Relaxed surfaces of MnGe (P213)

Miller indices refer to the conventional cell with roughly a = 4.7 Å. A slab's termination, or an adsorbate's site, needn't be the most stable one. Unless it was free, the lattice is the bulk crystal's, which may come from another functional.

A (110) slab (16 Ge and 16 Mn atoms, net moment 31.2 μB), relaxed in PBEsol:
32
Lattice="4.6806 0 0 0 6.6194 0 0 0 27.0984" pbc="T T F"
Ge 1.813 0.455 7.111
Ge 2.866 2.822 7.685
Mn 4.141 0.754 7.874
Mn 0.536 3.201 8.494
Mn 2.829 5.082 8.627
Ge 0.436 5.551 9.243
Mn 1.82 0.931 9.531
Ge 4.231 1.653 10.094
Ge 1.922 3.322 10.456
Mn 4.184 4.076 11.058
Ge 2.789 5.994 11.09
Mn 0.543 6.617 11.805
Mn 2.855 1.656 12.012
Ge 0.436 2.267 12.723
Mn 1.804 4.217 12.724
Ge 4.243 4.969 13.332
Ge 1.902 6.615 13.767
Mn 4.144 0.748 14.374
Ge 2.777 2.698 14.375
Mn 0.515 3.308 15.086
Mn 2.884 4.967 15.293
Mn 1.844 0.889 16.04
Ge 0.449 5.59 16.009
Ge 4.262 1.642 16.643
Ge 1.891 3.311 17.004
Mn 4.161 4.034 17.567
Ge 2.776 6.033 17.855
Mn 0.488 6.502 18.472
Mn 2.876 1.763 18.604
Mn 1.8 4.21 19.225
Ge 0.525 2.142 19.413
Ge 4.154 4.509 19.987

A (100) slab (12 Ge and 12 Mn atoms, net moment 22.9 μB), relaxed in PBEsol:
24
Lattice="4.6806 0 0 0 4.6806 0 0 0 27.0354" pbc="T T F"
Ge 0.681 2.737 7.202
Mn 3.079 1.841 7.357
Ge 2.846 4.241 7.983
Mn 0.566 0.468 8.243
Mn 4.186 2.869 9.487
Ge 1.903 1.911 9.627
Ge 4.227 0.437 10.434
Mn 1.828 4.171 10.521
Mn 2.887 1.821 11.852
Ge 0.446 2.794 11.912
Ge 2.776 4.255 12.783
Mn 0.524 0.541 12.884
Mn 4.157 2.881 14.152
Ge 1.905 1.914 14.252
Ge 4.235 0.454 15.123
Mn 1.794 4.161 15.183
Mn 2.853 1.831 16.514
Ge 0.454 2.777 16.602
Ge 2.778 4.251 17.408
Mn 0.495 0.529 17.548
Mn 4.114 2.808 18.793
Ge 1.835 1.9 19.052
Mn 1.601 4.182 19.678
Ge 3.999 0.397 19.833

A (201) slab (20 Ge and 20 Mn atoms, net moment 40.3 μB), relaxed in PBEsol:
40
Lattice="4.6806 0 0 0 10.4662 0 0 0 23.3092" pbc="T T F"
Ge 2.846 3.647 7.053
Ge 1.719 0.988 7.273
Mn 2.913 6.038 7.423
Mn 1.808 8.875 7.399
Ge 4.189 9.497 7.396
Ge 0.527 6.817 7.591
Mn 0.531 4.367 7.704
Mn 4.037 1.727 7.871
Mn 1.801 2.458 9.251
Ge 2.836 7.811 9.293
Mn 2.87 10.278 9.312
Ge 1.902 5.04 9.555
Ge 4.216 3.357 9.662
Mn 0.544 8.574 9.733
Ge 0.46 0.545 9.83
Mn 4.194 5.949 9.855
Ge 2.782 1.513 11.29
Mn 1.834 6.607 11.403
Mn 2.872 3.969 11.516
Ge 1.928 9.238 11.572
Ge 4.268 7.508 11.737
Mn 0.532 2.311 11.794
Mn 4.174 10.139 11.906
Ge 0.442 4.767 12.019
Mn 1.854 0.331 13.455
Ge 2.8 5.735 13.479
Ge 1.875 2.922 13.647
Mn 2.884 8.172 13.576
Ge 4.242 1.24 13.754
Mn 0.529 6.468 13.997
Ge 0.495 8.935 14.017
Mn 4.141 3.822 14.058
Mn 1.696 4.552 15.438
Mn 2.871 1.913 15.605
Ge 2.867 9.929 15.719
Mn 0.573 0.242 15.886
Ge 1.848 7.249 15.913
Mn 4.148 7.871 15.91
Ge 4.059 5.292 16.036
Ge 0.505 2.633 16.256

A (210) slab (20 Ge and 20 Mn atoms, net moment 39 μB), relaxed in PBEsol:
40
Lattice="4.6806 0 0 0 10.4662 0 0 0 25.1365" pbc="T T F"
Ge 2.847 1.497 7.342
Ge 1.881 5.469 7.793
Mn 0.555 1.77 8.146
Mn 1.839 9.846 8.39
Mn 4.213 5.864 8.687
Mn 2.875 3.416 8.822
Ge 4.227 10.172 8.874
Ge 2.666 7.676 9.049
Ge 0.467 3.731 9.51
Ge 1.931 1.273 10.014
Mn 0.448 8.133 10.079
Mn 1.8 5.537 10.317
Mn 4.198 1.755 10.753
Mn 2.876 9.607 10.812
Ge 4.217 6.079 11.077
Ge 2.794 3.593 11.375
Ge 0.433 10.001 11.694
Ge 1.894 7.518 11.924
Mn 0.521 3.952 12.21
Mn 1.786 1.379 12.4
Mn 4.127 8.041 12.737
Mn 2.861 5.467 12.926
Ge 4.234 1.902 13.212
Ge 2.774 9.884 13.442
Ge 0.454 5.826 13.762
Ge 1.876 3.34 14.059
Mn 0.536 10.278 14.325
Mn 1.858 7.665 14.384
Mn 4.141 3.882 14.819
Mn 2.788 1.287 15.058
Ge 4.271 8.146 15.122
Ge 2.807 5.689 15.626
Ge 0.326 1.744 16.088
Mn 0.535 6.003 16.314
Ge 1.887 9.713 16.263
Mn 1.872 3.556 16.449
Mn 4.179 10.04 16.747
Mn 2.895 7.649 16.991
Ge 4.221 3.95 17.343
Ge 0.507 7.923 17.794
